Relaxed surfaces of K4SeTe (P4/mmm)

Miller indices refer to the conventional cell with roughly a = 5.6 Å, c = 7.8 Å. A slab's termination, or an adsorbate's site, needn't be the most stable one. Unless it was free, the lattice is the bulk crystal's, which may come from another functional.

A (101) slab (12 K, 3 Se and 3 Te atoms), relaxed in r2SCAN+rVV10:
18
Lattice="5.5582 0 0 0 9.6622 0 0 0 27.0407" pbc="T T F"
K 0 9.538 7.838
K 2.779 4.986 7.877
Te 2.779 1.647 8.871
Se 0 6.453 9.007
K 2.779 8.014 10.083
K 0 3.32 10.152
K 0 6.386 12.341
K 2.779 1.743 12.398
Se 0 3.267 13.52
Te 2.779 8.099 13.52
K 2.779 4.792 14.642
K 0 0.149 14.699
K 0 3.215 16.888
K 2.779 8.184 16.958
Se 0 0.082 18.034
Te 2.779 4.888 18.169
K 2.779 1.549 19.163
K 0 6.659 19.202

A (100) slab (24 K, 6 Se and 6 Te atoms), relaxed in r2SCAN+rVV10:
36
Lattice="5.5582 0 0 0 15.8069 0 0 0 32.2345" pbc="T T F"
K 0 1.94 7.905
Te 2.779 3.952 7.904
K 0 5.964 7.905
K 2.779 9.526 10.441
K 2.779 14.184 10.441
Se 0 0.088 10.652
K 2.779 1.99 10.706
K 2.779 5.913 10.706
Se 0 7.815 10.652
Te 2.779 11.855 13.046
K 0 9.768 13.278
K 0 13.943 13.278
K 0 1.906 13.433
K 0 5.998 13.433
Te 2.779 3.952 13.561
K 2.779 9.775 15.948
K 2.779 13.935 15.948
Se 0 0 16.117
Se 0 7.903 16.117
K 2.779 1.872 16.286
K 2.779 6.032 16.286
Te 2.779 11.855 18.673
K 0 9.809 18.802
K 0 13.901 18.802
K 0 1.864 18.956
K 0 6.039 18.956
Te 2.779 3.952 19.188
K 2.779 9.894 21.529
K 2.779 13.817 21.529
Se 0 7.992 21.583
Se 0 15.719 21.583
K 2.779 1.623 21.794
K 2.779 6.281 21.794
K 0 9.843 24.33
Te 2.779 11.855 24.331
K 0 13.867 24.33

A (201) slab (20 K, 5 Se and 5 Te atoms), relaxed in r2SCAN+rVV10 with the first 10 atoms held:
30
Lattice="5.5582 0 0 0 16.7556 0 0 0 28.6687" pbc="T T F"
Te 2.779 10.262 12.335
K 2.779 3.842 13.023
K 0 12.22 13.023
Se 0 5.612 13.646
K 2.779 7.382 14.268
K 0 15.76 14.268
Te 2.779 0.962 14.957
K 0 2.92 15.645
K 2.779 11.298 15.645
Se 0 13.068 16.268
K 2.779 5.556 7.754
Se 0 7.25 8.604
K 2.779 8.91 9.034
K 0 0.735 9.071
Te 2.779 2.673 9.645
K 0 4.61 10.455
K 2.779 13.253 10.455
Se 0 14.88 11.08
K 0 8.248 11.695
K 2.779 16.697 11.698
K 0 6.459 16.862
K 2.779 14.883 16.901
Te 2.779 8.418 17.621
K 0 10.291 18.129
K 2.779 2.083 18.212
Se 0 3.858 18.841
K 0 14.265 19.487
K 2.779 5.535 19.568
Te 2.779 16.044 20.173
K 0 1.247 20.841

A (100) slab (24 K, 6 Se and 6 Te atoms), relaxed in r2SCAN+rVV10:
36
Lattice="5.5582 0 0 0 15.8069 0 0 0 32.2345" pbc="T T F"
K 2.779 6.09 7.782
K 2.779 9.717 7.782
Se 0 7.903 8.021
Te 2.779 3.955 10.532
Te 2.779 11.852 10.532
K 0 2.053 10.598
K 0 13.754 10.598
K 0 6.053 10.651
K 0 9.754 10.651
Se 0 0 13.221
K 2.779 1.89 13.317
K 2.779 6.035 13.344
K 2.779 9.772 13.344
K 2.779 13.917 13.317
Se 0 7.903 13.455
K 0 1.879 16.066
Te 2.779 3.952 16.117
Te 2.779 11.855 16.117
K 0 13.928 16.066
K 0 6.025 16.169
K 0 9.782 16.169
Se 0 0 18.779
K 2.779 1.869 18.89
K 2.779 6.014 18.918
K 2.779 9.793 18.918
K 2.779 13.938 18.89
Se 0 7.903 19.013
K 0 1.851 21.584
K 0 5.85 21.636
K 0 9.956 21.636
K 0 13.956 21.584
Te 2.779 3.948 21.703
Te 2.779 11.859 21.703
Se 0 0 24.213
K 2.779 1.814 24.452
K 2.779 13.993 24.452
